Relaxed point defects in HgCd4Te5 (R3m)

Each is one defect in a periodic cell, named by the atoms that it adds and removes. Nearby atoms may have rearranged, and its site needn't be the most stable one. Unless it was free, the lattice is the bulk crystal's, which may come from another functional.

One interstitial H atom (Cd28HHg7Te35, charge -1), loosely relaxed in r2SCAN:
71
Lattice="-9.2794 -8.0362 0 2.3198 -12.0543 0 0 -2.6787 18.9331" pbc="T T T"
Hg -6.922 -12.067 0.001
Hg 0.022 -8.025 0.045
Te -6.956 -20.079 2.849
Te -4.624 -16.061 2.809
Te -2.311 -12.067 2.798
Te -2.328 -3.999 2.809
Te -6.947 -12.043 2.854
Te -4.64 -8.027 2.853
Te 0.002 -8.017 2.886
Cd -6.936 -17.402 3.779
Cd -4.623 -13.396 3.775
Cd 0.006 -13.39 3.786
Cd -6.958 -9.369 3.801
Cd -2.319 -9.399 3.764
Cd -4.63 -5.345 3.782
Cd -0.002 -5.324 3.782
Te -6.948 -17.409 6.623
Te -4.644 -13.395 6.61
Te 0.041 -13.398 6.623
Te -6.972 -9.375 6.646
Te -2.31 -9.388 6.607
Te -4.64 -5.357 6.622
Te 0.009 -5.311 6.618
Cd -2.296 -14.72 7.53
Cd -2.292 -6.695 7.525
Cd -4.634 -18.756 7.608
Cd -6.972 -14.732 7.577
Cd -4.634 -10.718 7.569
Cd 0.01 -10.724 7.581
Cd 0.023 -2.667 7.734
Te -2.384 -14.661 10.35
Te -2.293 -6.816 10.348
Te -4.653 -18.76 10.434
Te -6.97 -14.717 10.406
Te -4.676 -10.748 10.399
Te 0.041 -10.74 10.417
Te -0.24 -2.833 10.514
Cd -6.925 -20.249 11.285
Cd -7.072 -12.004 11.296
Cd -4.643 -16.058 11.383
Cd -2.311 -12.019 11.354
Cd -4.633 -8.072 11.36
Cd 0.04 -8.066 11.356
Cd -3.052 -4.457 11.712
H -2.22 -17.346 12.508
Te -6.907 -20.02 14.157
Te -4.742 -15.984 14.227
Te -2.272 -12.072 14.201
Te -6.914 -12.03 14.164
Te -4.634 -8.164 14.209
Te -0.032 -8.022 14.203
Te -2.125 -3.903 14.363
Cd -2.283 -17.397 14.521
Cd -7.001 -17.38 15.167
Cd -4.619 -13.335 15.167
Cd 0.099 -13.284 15.194
Cd -6.99 -9.386 15.168
Cd -2.305 -9.419 15.173
Cd 0.123 -5.364 15.193
Te -2.31 -17.411 17.69
Te -6.939 -17.42 18.004
Te -4.606 -13.387 18.001
Te 0.006 -13.365 18.029
Te -6.948 -9.353 18.002
Te -2.299 -9.355 18.008
Te 0.02 -5.37 18.027
Hg -4.505 -18.686 18.882
Hg -2.291 -14.864 18.863
Hg -9.258 -10.72 18.92
Hg -4.617 -10.711 18.926
Hg -2.41 -6.632 18.878

One interstitial H atom (Cd28HHg7Te35, atomic moments summing to 0.6 μB), loosely relaxed in r2SCAN:
71
Lattice="-9.2794 -8.0362 0 2.3198 -12.0543 0 0 -2.6787 18.9331" pbc="T T T"
Hg -6.956 -20.034 -0.001
Hg -2.29 -12.065 0.001
Hg -2.301 -3.945 0.031
Hg -4.513 -16.157 0.054
Hg -6.945 -11.826 0.095
Hg -0.187 -8.075 0.078
Te -6.96 -20.079 2.848
Te -2.322 -12.038 2.847
Te -4.645 -8.019 2.844
Te -4.654 -16.046 2.867
Te -0.013 -8.011 2.882
Te -2.337 -3.996 2.863
Te -6.966 -12.012 2.957
Cd -6.962 -17.417 3.782
Cd -4.63 -13.364 3.804
Cd -0.002 -13.373 3.79
Cd -2.337 -9.367 3.793
Cd -6.956 -9.335 3.842
Cd -4.649 -5.354 3.79
Cd -0.016 -5.326 3.806
Te -6.96 -17.403 6.624
Te -4.634 -13.396 6.643
Te 0.001 -13.39 6.628
Te -2.327 -9.376 6.631
Te -4.64 -5.353 6.631
Te -0.015 -5.37 6.643
Te -6.961 -9.35 6.674
Cd -4.639 -18.729 7.596
Cd -6.958 -14.733 7.574
Cd -2.31 -14.736 7.577
Cd -4.64 -10.72 7.575
Cd 0.003 -10.713 7.56
Cd -2.331 -6.707 7.585
Cd 0.001 -2.691 7.557
Te -4.636 -18.737 10.426
Te -6.958 -14.73 10.413
Te -2.319 -14.728 10.413
Te -4.639 -10.712 10.413
Te 0.007 -10.704 10.396
Te -2.325 -6.699 10.419
Te -0.002 -2.706 10.391
Cd -6.955 -20.119 11.295
Cd -2.305 -12.048 11.336
Cd -4.635 -16.061 11.366
Cd -6.952 -12.057 11.355
Cd -4.64 -8.042 11.358
Cd 0.005 -8.033 11.354
Cd -2.323 -4.022 11.353
Te -6.955 -20.142 14.122
Te -4.639 -16.055 14.205
Te -0.02 -16.069 14.188
Te -6.954 -12.055 14.193
Te -2.304 -12.046 14.173
Te -4.637 -8.04 14.197
Te 0.004 -8.014 14.193
Cd -6.958 -17.453 15.002
Cd -2.325 -17.423 15.13
Cd -4.622 -13.369 15.138
Cd 0.004 -13.394 15.131
Cd -6.952 -9.381 15.137
Cd -2.304 -9.382 15.113
Cd -0.006 -5.33 15.129
Te -6.988 -17.94 17.809
Te -2.331 -17.407 17.968
Te -0.012 -13.388 17.97
Te -4.556 -13.347 17.961
Te -6.913 -9.421 17.976
Te -2.315 -9.278 17.951
Te -0.045 -5.271 17.956
H -6.909 -16.221 18.356
Hg -4.565 -10.706 18.922

One interstitial Ag atom (AgCd32Hg8Te40), relaxed in r2SCAN+rVV10 with the lattice free:
81
Lattice="-4.6223 -8.0041 -0.0018 -9.2429 -0.001 -0.0018 -0.0051 21.3388 -37.6946" pbc="T T T"
Te -9.251 13.334 -34.89
Te -4.629 13.331 -34.891
Te -6.942 17.337 -34.891
Te -2.312 17.34 -34.897
Cd -11.561 12 -33.971
Cd -6.942 12 -33.971
Cd -9.251 16 -33.971
Cd -4.624 16.005 -33.999
Te -4.622 16.006 -31.165
Te -11.564 11.998 -31.134
Te -6.944 11.998 -31.134
Te -9.254 16 -31.134
Cd -9.255 10.657 -30.216
Cd -4.632 10.665 -30.211
Cd -6.927 14.676 -30.241
Cd -2.328 14.67 -30.214
Te -9.257 10.652 -27.381
Te -4.64 10.66 -27.373
Te -6.887 14.699 -27.407
Te -2.334 14.671 -27.38
Cd -9.209 13.358 -26.611
Cd -11.577 9.345 -26.424
Cd -6.945 9.33 -26.436
Cd -4.625 13.315 -26.422
Te -9.284 13.314 -23.737
Te -6.99 9.304 -23.602
Te -2.361 9.302 -23.593
Te -4.676 13.313 -23.593
Cd -9.293 7.974 -22.652
Cd -2.356 11.979 -22.706
Cd -4.685 7.992 -22.646
Cd -6.973 11.955 -22.646
Ag -4.136 5.616 -20.862
Te -6.572 4.209 -19.911
Te -11.359 3.895 -19.784
Te -9.309 7.965 -19.829
Te -4.615 8.226 -19.783
Hg -2.365 6.638 -18.795
Hg -6.925 6.871 -18.82
Hg -9.065 10.576 -18.82
Hg -8.781 2.934 -18.704
Te -4.637 2.657 -16.007
Te -6.949 6.661 -16.007
Te -2.323 6.663 -15.992
Te -9.261 2.657 -15.906
Cd -4.636 5.327 -15.069
Cd -11.593 1.31 -15.037
Cd -6.941 1.329 -15.032
Cd -9.251 5.33 -15.032
Te -11.555 1.333 -12.216
Te -6.918 1.322 -12.212
Te -4.63 5.331 -12.244
Te -9.245 5.353 -12.212
Cd -9.24 -0.007 -11.296
Cd -6.939 3.997 -11.294
Cd -2.314 4.008 -11.294
Cd -4.61 0.007 -11.247
Te -9.244 -0.003 -8.473
Te -6.933 4.001 -8.471
Te -2.313 4.003 -8.471
Te -4.621 0 -8.435
Cd -11.548 -1.34 -7.526
Cd -6.939 -1.338 -7.526
Cd -9.245 2.666 -7.537
Cd -4.623 2.675 -7.524
Te -9.244 -5.334 -4.705
Te -6.934 -1.335 -4.706
Te -2.31 -1.335 -4.703
Te -0.001 2.668 -4.713
Cd -9.243 -2.668 -3.774
Cd -4.623 -2.67 -3.778
Cd -6.934 1.334 -3.778
Cd -2.311 1.334 -3.776
Te -11.556 -6.671 -0.959
Te -6.934 -6.67 -0.957
Te -9.242 -2.668 -0.956
Te -4.623 -2.669 -0.957
Hg -11.553 -4.002 -0.044
Hg -6.934 -4.003 -0.035
Hg -9.244 -0.001 -0.035
Hg -4.623 -0.001 -0.035

One interstitial Mg atom (Cd32Hg8MgTe40), relaxed in r2SCAN+rVV10 with the lattice free:
81
Lattice="4.6224 8.0063 0 4.6224 -8.0063 0 0 21.35 -37.7284" pbc="T T T"
Hg 2.292 17.334 -37.587
Hg 6.899 17.334 -37.587
Hg 4.596 21.324 -37.587
Mg 9.218 21.332 -37.649
Te 4.596 13.326 -34.859
Te 2.295 17.335 -34.764
Te 6.897 17.335 -34.764
Te 4.596 21.321 -34.764
Cd 4.596 15.973 -33.859
Cd 2.266 20.009 -33.859
Cd 6.925 20.009 -33.859
Cd 4.596 24.001 -33.881
Te 4.596 15.986 -31.036
Te 2.277 20.002 -31.036
Te 6.914 20.002 -31.036
Te 4.596 24.001 -31.046
Cd 4.596 10.651 -30.103
Cd 2.279 14.664 -30.103
Cd 6.912 14.664 -30.103
Cd 4.596 18.664 -30.13
Te 4.596 10.657 -27.28
Te 2.284 14.661 -27.28
Te 6.908 14.661 -27.28
Te 4.596 18.664 -27.3
Cd 4.596 13.326 -26.355
Cd 2.289 17.332 -26.358
Cd 6.903 17.332 -26.358
Cd 4.596 21.328 -26.358
Te 6.908 9.324 -23.533
Te 4.596 13.326 -23.529
Te 9.218 13.325 -23.533
Te 6.905 17.33 -23.533
Cd 4.596 7.989 -22.612
Cd 2.284 11.992 -22.605
Cd 6.907 11.992 -22.605
Cd 4.596 15.996 -22.605
Te 4.596 7.989 -19.789
Te 2.282 11.991 -19.784
Te 6.909 11.991 -19.784
Te 4.596 15.997 -19.784
Hg 6.906 6.655 -18.855
Hg 4.596 10.657 -18.855
Hg 6.907 14.661 -18.855
Hg 9.218 10.657 -18.84
Te 4.596 2.651 -16.011
Te 2.284 6.654 -16.024
Te 6.907 6.654 -16.024
Te 4.596 10.658 -16.024
Cd 4.596 5.325 -15.1
Cd 2.289 9.321 -15.1
Cd 6.903 9.321 -15.1
Cd 4.596 13.326 -15.104
Te 4.596 5.33 -12.272
Te 2.293 9.318 -12.272
Te 6.898 9.318 -12.272
Te 4.596 13.326 -12.276
Cd 4.596 -0.013 -11.358
Cd 2.288 3.983 -11.358
Cd 6.903 3.983 -11.358
Cd 4.596 7.989 -11.304
Te 4.596 -0.017 -8.533
Te 2.285 3.985 -8.533
Te 6.906 3.985 -8.533
Te 4.596 7.989 -8.479
Cd 4.596 2.651 -7.625
Cd 2.268 6.645 -7.584
Cd 6.923 6.645 -7.584
Cd 4.596 10.676 -7.584
Te 6.858 -1.38 -4.765
Te 4.596 2.651 -4.778
Te 9.218 2.708 -4.765
Te 6.956 6.626 -4.765
Cd 4.596 -2.686 -3.712
Cd 2.342 1.35 -3.745
Cd 6.849 1.35 -3.745
Cd 4.596 5.253 -3.745
Hg 4.596 7.989 -2.743
Te 4.596 -2.686 -0.873
Te 2.329 1.343 -0.825
Te 6.862 1.343 -0.825
Te 4.596 5.268 -0.825

One interstitial B atom (BCd32Hg8Te40), relaxed in r2SCAN+rVV10 with the lattice free:
81
Lattice="-4.6147 -8.0429 -0.0881 -9.2293 0 0 0 21.0327 -37.0823" pbc="T T T"
Hg -4.24 20.956 -37.076
Hg -0.373 20.956 -37.076
B -2.306 17.319 -36.771
Te -2.306 17.589 -34.505
Te -9.295 13.462 -34.413
Te -4.547 13.462 -34.413
Te -6.921 17.448 -34.406
Cd -11.536 12.001 -33.46
Cd -6.921 12.247 -33.516
Cd -9.238 16.162 -33.529
Cd -4.605 16.162 -33.529
Te -11.536 12.037 -30.652
Te -6.921 12.019 -30.713
Te -9.253 16.06 -30.701
Te -4.59 16.06 -30.701
Cd -9.229 10.662 -29.781
Cd -4.613 10.662 -29.781
Cd -6.921 14.711 -29.809
Cd -2.306 14.709 -29.723
Te -9.222 10.642 -26.966
Te -4.62 10.642 -26.966
Te -6.921 14.673 -26.978
Te -2.306 14.668 -26.911
Cd -11.536 9.281 -26.07
Cd -6.921 9.285 -26.038
Cd -9.214 13.313 -26.026
Cd -4.628 13.313 -26.026
Te -9.233 5.232 -23.292
Te -4.609 5.232 -23.292
Te -2.306 9.248 -23.25
Te -6.921 9.253 -23.223
Cd -9.232 7.892 -22.328
Cd -4.61 7.892 -22.328
Cd -6.921 11.92 -22.279
Cd -2.306 11.915 -22.303
Te -6.921 3.83 -19.569
Te -11.536 3.841 -19.55
Te -9.229 7.861 -19.51
Te -4.613 7.861 -19.51
Hg -11.536 6.505 -18.605
Hg -6.921 6.491 -18.625
Hg -9.228 10.524 -18.557
Hg -4.614 10.524 -18.557
Te -9.232 2.446 -15.81
Te -4.61 2.446 -15.81
Te -6.921 6.455 -15.786
Te -2.306 6.471 -15.77
Cd -11.536 1.07 -14.925
Cd -6.921 1.091 -14.917
Cd -9.23 5.113 -14.872
Cd -4.612 5.113 -14.872
Te -11.536 1.015 -12.091
Te -6.921 1.062 -12.083
Te -9.237 5.084 -12.04
Te -4.605 5.084 -12.04
Cd -9.215 -0.3 -11.151
Cd -4.628 -0.3 -11.151
Cd -6.921 3.73 -11.157
Cd -2.306 3.684 -11.182
Te -2.306 3.596 -8.354
Te -9.185 -0.329 -8.318
Te -4.657 -0.329 -8.318
Te -6.921 3.734 -8.327
Cd -6.921 -1.813 -7.471
Cd -11.536 -1.643 -7.478
Cd -9.191 2.353 -7.384
Cd -4.651 2.353 -7.384
Te -6.921 -1.992 -4.641
Te -11.536 -1.606 -4.641
Te -9.143 2.336 -4.551
Te -4.699 2.336 -4.551
Cd -6.921 0.736 -3.867
Cd -2.306 1.061 -3.741
Cd -9.362 -3.061 -3.577
Cd -4.48 -3.061 -3.577
Te -6.921 -0.181 -1.191
Te -6.921 -6.415 -1.07
Te -9.703 -2.82 -0.687
Te -4.139 -2.82 -0.687
Hg -6.921 -3.571 -0.281
Hg -11.536 -5.781 -0.205

One interstitial Ni atom (Cd32Hg8NiTe40), relaxed in r2SCAN+rVV10 with the lattice free:
81
Lattice="-4.5914 -7.9764 0.0139 -9.218 0.0203 -0.0391 18.3003 -10.5323 -37.4728" pbc="T T T"
Hg 17.407 -10.806 -37.38
Ni 14.644 -11.033 -37.106
Te 9.294 -10.654 -34.756
Te 6.997 -14.665 -34.681
Te 11.613 -14.633 -34.683
Te 14.008 -10.681 -34.728
Cd 4.658 -15.984 -33.77
Cd 9.319 -16.005 -33.774
Cd 11.667 -11.956 -33.823
Cd 7.059 -12.006 -33.697
Te 11.551 -11.94 -30.981
Te 9.278 -15.95 -30.94
Te 4.666 -15.943 -30.946
Te 6.951 -11.965 -30.896
Cd 4.602 -13.273 -30.031
Cd 9.275 -13.291 -29.998
Cd 6.945 -9.28 -30.023
Cd 11.563 -9.291 -30.003
Te 4.623 -13.264 -27.204
Te 9.252 -13.276 -27.174
Te 6.929 -9.275 -27.198
Te 11.54 -9.285 -27.183
Cd 6.929 -14.59 -26.258
Cd 4.619 -10.601 -26.269
Cd 9.228 -10.609 -26.253
Cd 2.325 -14.59 -26.247
Te -0.003 -10.577 -23.467
Te 2.29 -6.586 -23.483
Te 4.604 -10.588 -23.445
Te 6.899 -6.599 -23.441
Cd 2.293 -11.908 -22.511
Cd 6.904 -11.92 -22.497
Cd 4.582 -7.921 -22.523
Cd 9.202 -7.932 -22.505
Te -2.328 -11.89 -19.715
Te 2.278 -11.897 -19.69
Te -0.035 -7.899 -19.723
Te 4.571 -7.91 -19.701
Hg -4.64 -13.211 -18.775
Hg 2.26 -9.231 -18.758
Hg -0.032 -13.222 -18.748
Hg 6.871 -9.243 -18.748
Te -2.36 -9.211 -15.957
Te -0.061 -5.223 -15.96
Te 2.242 -9.218 -15.931
Te 4.546 -5.234 -15.933
Cd -4.674 -10.531 -15.04
Cd -0.066 -10.544 -15.001
Cd 2.235 -6.555 -15.005
Cd -2.37 -6.547 -15.036
Te -4.697 -10.515 -12.214
Te -0.082 -10.534 -12.173
Te -2.378 -6.538 -12.209
Te 2.222 -6.543 -12.178
Cd -4.69 -7.855 -11.275
Cd -2.405 -3.873 -11.283
Cd 2.186 -3.871 -11.269
Cd -0.085 -7.87 -11.238
Te -4.682 -7.835 -8.452
Te -2.429 -3.867 -8.46
Te -0.08 -7.865 -8.412
Te 2.136 -3.848 -8.446
Cd -4.779 -5.155 -7.575
Cd -6.98 -9.176 -7.533
Cd -2.392 -9.173 -7.462
Cd -0.146 -5.204 -7.472
Te -4.823 -5.118 -4.755
Te -6.952 -9.198 -4.706
Te -2.409 -9.152 -4.635
Te -0.146 -5.222 -4.646
Cd -7.033 -6.556 -3.758
Cd -2.525 -6.456 -3.795
Cd -4.709 -2.467 -3.782
Cd -0.102 -2.562 -3.688
Te -7.471 -6.544 -0.955
Te -3.28 -6.342 -1.047
Te -4.328 -2.449 -0.965
Te -8.97 -2.641 -0.936
Hg -10.48 -7.831 -0.267
Hg -6.36 -4.109 -0.032
Hg -11.185 -4.035 -0.034

One interstitial O atom (Cd32Hg8OTe40), relaxed in r2SCAN+rVV10 with the lattice free:
81
Lattice="4.6059 7.9798 -0.0184 4.6116 -7.9831 0.0073 -18.3859 -10.5748 -37.7519" pbc="T T T"
Te -9.175 -10.585 -34.959
Te -11.483 -6.607 -34.968
Te -11.469 -14.578 -34.928
Te -13.774 -10.58 -34.941
Cd -11.478 -3.942 -34.063
Cd -11.473 -11.914 -34.003
Cd -13.777 -7.922 -33.989
Cd -9.176 -7.924 -34.027
Te -11.469 -11.907 -31.176
Te -13.769 -7.915 -31.164
Te -9.178 -7.915 -31.203
Te -11.475 -3.946 -31.241
Cd -6.873 -9.271 -30.313
Cd -9.175 -5.252 -30.259
Cd -9.157 -13.225 -30.229
Cd -11.463 -9.251 -30.218
Te -6.893 -9.302 -27.495
Te -9.152 -13.215 -27.405
Te -11.455 -9.242 -27.391
Te -9.17 -5.239 -27.441
Cd -6.858 -6.639 -26.628
Cd -11.462 -6.573 -26.471
Cd -9.186 -2.565 -26.509
Cd -9.166 -10.569 -26.383
Te -6.83 -6.61 -23.825
Te -9.164 -2.527 -23.693
Te -9.101 -10.49 -23.551
Te -11.463 -6.561 -23.635
Cd -6.819 -3.921 -22.994
Cd -6.785 -11.898 -22.695
Cd -4.581 -7.861 -22.718
Cd -9.103 -7.758 -22.674
O -7.435 -4.643 -21.084
Te -4.62 -7.795 -19.887
Te -2.233 -3.895 -19.854
Te -4.527 0.114 -19.858
Te -7.071 -4.019 -19.331
Hg -6.9 -1.214 -19.189
Hg -6.825 -9.22 -18.828
Hg -4.542 -5.122 -18.838
Hg -0.293 -5.418 -18.515
Te -2.305 -9.371 -16.178
Te -4.566 -5.361 -15.985
Te -2.315 -1.358 -16.034
Te -0.076 -5.386 -15.763
Cd -4.657 -2.679 -15.098
Cd 0.03 -2.627 -15.092
Cd -2.269 1.297 -15.091
Cd -2.381 -6.834 -14.973
Te -4.622 -2.678 -12.273
Te -0.007 -2.676 -12.26
Te -2.309 1.301 -12.252
Te -2.339 -6.717 -12.169
Cd 0.006 -8.013 -11.288
Cd -2.316 -4.017 -11.344
Cd 2.298 -4.014 -11.318
Cd -0.045 -0.046 -11.244
Te -0.003 -8.011 -8.467
Te -2.315 -4.017 -8.51
Te 2.296 -4.016 -8.494
Te -0.022 -0.033 -8.436
Cd -0.013 -5.341 -7.55
Cd -0.008 2.648 -7.552
Cd -2.327 -1.375 -7.521
Cd 2.301 -1.361 -7.539
Te 2.299 -1.354 -4.715
Te 6.899 -1.363 -4.715
Te -0.007 2.645 -4.728
Te 4.596 2.64 -4.745
Cd 2.297 -6.671 -3.794
Cd -0.006 -2.683 -3.778
Cd 4.597 -2.685 -3.762
Cd 2.296 1.312 -3.79
Te 2.3 1.316 -0.968
Te 6.906 1.308 -0.991
Te 4.598 5.303 -0.977
Te 4.605 -2.678 -0.946
Hg -0.008 -0.011 -0.022
Hg 4.606 -0.009 -0.015
Hg 2.301 3.974 -0.009
Hg 6.901 3.965 -0.042
